Relaxed structures from a DFT study of the reaction C2H5* → C2H5(g) (desorption of a radical) at a surface In atom on otherwise clean InP(001)-2×4 with mixed dimers

They can include metastable forms and reference structures, such as a clean host or a free molecule. Learned potentials proposed many of the starting structures, and made any amorphous part.

A slab (C2H29In50P50, net moment 1 μB), relaxed in r2SCAN+rVV10 with the first 56 atoms held:
131
Lattice="16.6476 0 0 0 16.6476 0 0 0 27.5" pbc="T T F"
H 0.994 0 6
H 3.168 0 6
H 7.33 0 6
H 9.317 0 6
H 11.492 0 6
H 15.654 0 6
H 3.168 4.162 6
H 5.155 4.162 6
H 7.33 4.162 6
H 11.492 4.162 6
H 13.479 4.162 6
H 15.654 4.162 6
H 0.994 8.324 6
H 3.168 8.324 6
H 7.33 8.324 6
H 9.317 8.324 6
H 11.492 8.324 6
H 15.654 8.324 6
H 3.168 12.486 6
H 5.155 12.486 6
H 7.33 12.486 6
H 11.492 12.486 6
H 13.479 12.486 6
H 15.654 12.486 6
P 2.081 0 6.929
P 6.243 0 6.929
P 10.405 0 6.929
P 14.567 0 6.929
P 2.081 4.162 6.929
P 6.243 4.162 6.929
P 10.405 4.162 6.929
P 14.567 4.162 6.929
P 2.081 8.324 6.929
P 6.243 8.324 6.929
P 10.405 8.324 6.929
P 14.567 8.324 6.929
P 2.081 12.486 6.929
P 6.243 12.486 6.929
P 10.405 12.486 6.929
P 14.567 12.486 6.929
In 2.081 2.081 8.4
In 6.243 2.081 8.4
In 10.405 2.081 8.4
In 14.567 2.081 8.4
In 2.081 6.243 8.4
In 6.243 6.243 8.4
In 10.405 6.243 8.4
In 14.567 6.243 8.4
In 2.081 10.405 8.4
In 6.243 10.405 8.4
In 10.405 10.405 8.4
In 14.567 10.405 8.4
In 2.081 14.567 8.4
In 6.243 14.567 8.4
In 10.405 14.567 8.4
In 14.567 14.567 8.4
P 4.172 2.062 9.847
P 12.513 2.077 9.849
P 8.341 6.2 9.829
P 12.516 10.392 9.844
P 8.341 14.52 9.831
P 0.02 2.122 9.932
P 8.343 2.13 9.858
P 4.174 6.249 9.863
P 12.515 6.263 9.855
P 0.023 10.431 9.932
P 4.175 10.386 9.852
P 8.342 10.481 9.862
P 0.025 14.53 9.946
P 4.173 14.565 9.859
P 12.516 14.585 9.859
P 0.023 6.209 9.951
In 8.406 8.325 11.223
In 8.378 16.632 11.243
In 4.221 -0.002 11.303
In 12.637 0.017 11.308
In 4.187 4.144 11.318
In 12.503 4.166 11.321
In 4.213 8.323 11.316
In 12.659 8.338 11.307
In 4.214 12.465 11.334
In 12.512 12.476 11.314
In 0.045 0.011 11.418
In 8.426 4.184 11.364
In 0.03 8.328 11.442
In 8.414 12.529 11.401
In 0.055 4.156 11.519
In 0.091 12.469 11.503
P 10.503 8.278 12.636
P 6.346 8.304 12.696
P 6.315 16.568 12.71
P 10.487 16.59 12.66
P 6.326 4.165 12.793
P 6.316 12.527 12.841
P 2.179 0.051 12.93
P 10.443 4.222 12.873
P 2.178 8.386 12.947
P 14.561 12.422 12.941
P 10.466 12.535 12.871
P 14.623 0.061 12.99
P 2.196 4.095 13.008
P 14.523 4.142 12.969
P 14.606 8.352 13.016
P 2.211 12.418 13.008
In 3.211 6.261 13.942
In 3.221 14.584 13.942
In 13.57 14.57 13.933
In 13.418 6.264 14.006
In 3.443 2.04 14.122
In 13.336 2.079 14.113
In 3.467 10.374 14.147
In 13.331 10.384 14.124
In 6.466 2.004 14.181
In 10.315 2.008 14.168
In 10.293 10.322 14.16
In 6.519 10.361 14.208
In 6.088 6.276 14.27
In 10.492 6.351 14.402
In 10.754 14.626 14.428
In 6.038 14.587 14.453
In 8.395 15.766 15.478
P 8.393 1.661 15.83
P 8.423 10.044 15.858
In 8.391 7.45 16.012
H 7.634 5.725 18
C 7.762 6.809 18.021
H 6.787 7.262 18.214
H 9.776 6.793 18.857
C 8.798 7.242 19.051
H 8.932 8.326 19.058
H 8.507 6.944 20.064
